Relaxed structures: R-3m SmSI(0001) on F-43m GaAs(111)B

3 cells of SmSI(0001) on 4 of GaAs(111)B, with [1-100] along [10-1]; the film is strained by +1.2% and +1.2% in the plane and −0.7% along its normal. The learned potential PET-MAD placed the film on the substrate, for up to three pairs of terminations. DFT then relaxed up to 6 Å on each side of the interface, with the rest of the substrate held and the rest of the film rigid, and the same atoms of each slab alone.

The interface (28 As, 28 Ga, 12 I, 12 S and 12 Sm atoms), relaxed in r2SCAN+rVV10:
92
Lattice="7.9899 0 0 -3.9949 6.9194 0 0 0 56" pbc="T T F"
Ga 3.992 2.481 7.045
Ga -2.154 5.673 7.045
Ga 2.153 5.671 7.041
As -0.003 0.291 7.129
As -1.746 3.308 7.128
As 1.741 3.31 7.126
As 0 6.915 7.189
Ga 0.002 0.004 9.61
Ga -1.991 3.454 9.61
Ga 1.993 3.455 9.607
Ga 0.003 6.918 9.685
As 1.993 1.155 10.475
As 6.001 1.155 10.476
As 0.002 4.604 10.475
As 3.996 4.611 10.464
Ga 1.998 1.153 12.911
Ga 5.992 1.153 12.911
Ga 0 4.613 12.911
Ga 3.995 4.613 12.911
As 0 2.307 13.727
As 3.995 2.307 13.727
As -1.998 5.766 13.727
As 1.998 5.766 13.727
Ga 0 2.307 16.173
Ga 3.995 2.307 16.173
Ga -1.998 5.766 16.173
Ga 1.998 5.766 16.173
As 0 0 16.989
As 3.995 0 16.989
As -1.997 3.46 16.989
As 1.997 3.46 16.989
Ga 0 0 19.435
Ga 3.995 0 19.435
Ga -1.997 3.46 19.435
Ga 1.997 3.46 19.435
As 1.998 1.153 20.251
As 5.992 1.153 20.251
As 0 4.613 20.251
As 3.995 4.613 20.251
Ga 1.998 1.153 22.697
Ga 5.992 1.153 22.697
Ga 0 4.613 22.697
Ga 3.995 4.613 22.697
As -2.004 5.77 23.447
As -0.001 2.301 23.456
As 2.002 5.77 23.457
As 3.99 2.309 23.679
Ga -0.007 2.149 25.872
Ga -2.133 5.843 25.863
Ga 2.13 5.85 25.873
Ga 3.971 2.319 26.29
As -1.894 3.521 26.755
As 1.856 3.54 26.767
As -0.002 6.797 26.757
As -3.992 6.917 27.007
Ga -0.034 4.63 27.988
I 3.96 2.304 30.892
I -0.034 4.612 30.949
I 3.96 6.916 30.932
Sm 5.325 0.041 32.895
Sm 1.319 2.254 32.895
Sm 5.238 4.617 32.895
S 6.637 2.338 33.613
S 2.593 4.604 33.614
S -1.342 6.889 33.614
S 5.294 0 35.681
S 1.299 2.307 35.681
S 5.294 4.613 35.681
Sm 2.632 0 36.414
Sm 6.627 2.307 36.414
Sm 2.632 4.613 36.414
I 7.958 0.002 38.402
I 3.963 2.308 38.402
I -0.032 4.615 38.402
I 5.294 0 41.718
I 1.299 2.307 41.718
I 5.294 4.613 41.718
Sm 2.631 0.001 43.709
Sm 6.626 2.307 43.709
Sm 2.631 4.614 43.709
S 7.958 0.001 44.441
S 3.963 2.307 44.441
S -0.032 4.614 44.441
S 2.632 0 46.455
S 6.627 2.306 46.455
S 2.632 4.613 46.455
Sm 3.963 2.304 47.146
Sm -0.032 4.611 47.146
Sm 3.963 6.917 47.146
I 5.294 0.001 49.063
I 1.299 2.307 49.063
I 5.294 4.614 49.063

The strained slab of R-3m SmSI(0001) alone (12 I, 12 S and 12 Sm atoms), relaxed in r2SCAN+rVV10:
36
Lattice="7.9899 0 0 -3.9949 6.9194 0 0 0 32" pbc="T T F"
I 3.962 2.296 6.851
I -0.033 4.603 6.852
I 3.962 6.909 6.851
Sm 1.299 2.296 8.827
Sm 5.294 4.603 8.827
Sm 1.299 6.909 8.827
S 6.626 2.297 9.553
S 2.631 4.603 9.553
S -1.364 6.91 9.553
S 1.301 2.3 11.623
S 5.296 4.606 11.623
S 1.301 6.912 11.623
Sm 6.629 2.299 12.356
Sm 2.634 4.606 12.356
Sm -1.361 6.912 12.356
I 3.965 2.301 14.344
I -0.031 4.607 14.344
I 3.965 6.914 14.344
I 1.301 2.3 17.66
I 5.296 4.606 17.66
I 1.301 6.913 17.66
Sm 6.628 2.3 19.65
Sm 2.633 4.606 19.65
Sm -1.362 6.913 19.65
S 3.965 2.3 20.383
S -0.03 4.606 20.383
S 3.965 6.913 20.383
S 6.629 2.299 22.397
S 2.634 4.606 22.397
S -1.361 6.912 22.397
Sm 3.965 2.297 23.087
Sm -0.03 4.604 23.087
Sm 3.965 6.91 23.087
I 1.301 2.3 25.005
I 5.296 4.606 25.005
I 1.301 6.913 25.005

The interface (28 As, 28 Ga, 12 I, 12 S and 12 Sm atoms), relaxed in r2SCAN+rVV10:
92
Lattice="7.9899 0 0 -3.9949 6.9194 0 0 0 57.6" pbc="T T F"
As -2.003 5.761 6.975
Ga -2.003 3.704 8.533
Ga -3.782 6.794 8.541
Ga -0.223 6.79 8.543
As 5.984 1.148 9.062
Ga 1.994 3.463 9.416
As 1.994 1.129 9.681
As -0.03 4.619 9.682
As 4.017 4.624 9.685
Ga 5.992 1.155 11.779
Ga 1.997 1.166 12.103
Ga 0.011 4.606 12.103
Ga 3.985 4.607 12.106
As 0 2.307 12.837
As 3.995 2.307 12.837
As -1.998 5.766 12.837
As 1.998 5.766 12.837
Ga 0 2.307 15.283
Ga 3.995 2.307 15.283
Ga -1.998 5.766 15.283
Ga 1.998 5.766 15.283
As 0 0 16.099
As 3.995 0 16.099
As -1.997 3.46 16.099
As 1.997 3.46 16.099
Ga 0 0 18.545
Ga 3.995 0 18.545
Ga -1.997 3.46 18.545
Ga 1.997 3.46 18.545
As 1.998 1.153 19.361
As 5.992 1.153 19.361
As 0 4.613 19.361
As 3.995 4.613 19.361
Ga 1.998 1.153 21.807
Ga 5.992 1.153 21.807
Ga 0 4.613 21.807
Ga 3.995 4.613 21.807
As 0 2.307 22.623
As 3.995 2.307 22.623
As -1.998 5.766 22.623
As 1.998 5.766 22.623
Ga -0.01 2.288 25.066
Ga 3.986 2.311 25.094
Ga -2.019 5.777 25.068
Ga 2.007 5.781 25.066
As 7.985 0.001 25.849
As -1.972 3.481 25.901
As 1.951 3.484 25.892
As -0.007 6.885 25.901
Ga 7.981 0.001 28.272
Ga 3.983 0.528 28.288
Ga 2.436 3.202 28.274
Ga 5.526 3.204 28.287
As 1.912 1.127 29.355
As 6.057 1.115 29.356
As 3.97 4.695 29.355
I -0.008 4.604 32.496
I 3.986 2.298 32.58
I 3.989 6.909 32.575
Sm 1.332 2.297 34.521
Sm 5.315 4.598 34.521
Sm 1.321 6.917 34.521
S 6.658 2.301 35.245
S 2.649 4.608 35.246
S -1.339 6.903 35.246
S 1.325 2.3 37.313
S 5.321 4.606 37.313
S 1.326 6.913 37.313
Sm 6.653 2.3 38.046
Sm 2.658 4.606 38.046
Sm -1.337 6.913 38.046
I 3.989 2.302 40.034
I -0.006 4.608 40.034
I 3.989 6.914 40.034
I 1.326 2.3 43.35
I 5.321 4.607 43.35
I 1.326 6.913 43.35
Sm 6.653 2.3 45.34
Sm 2.658 4.607 45.34
Sm -1.337 6.913 45.34
S 3.989 2.3 46.073
S -0.006 4.607 46.073
S 3.989 6.913 46.073
S 6.653 2.3 48.087
S 2.658 4.606 48.087
S -1.337 6.913 48.087
Sm 3.989 2.298 48.777
Sm -0.006 4.604 48.777
Sm 3.989 6.911 48.777
I 1.326 2.3 50.695
I 5.321 4.607 50.695
I 1.326 6.913 50.695
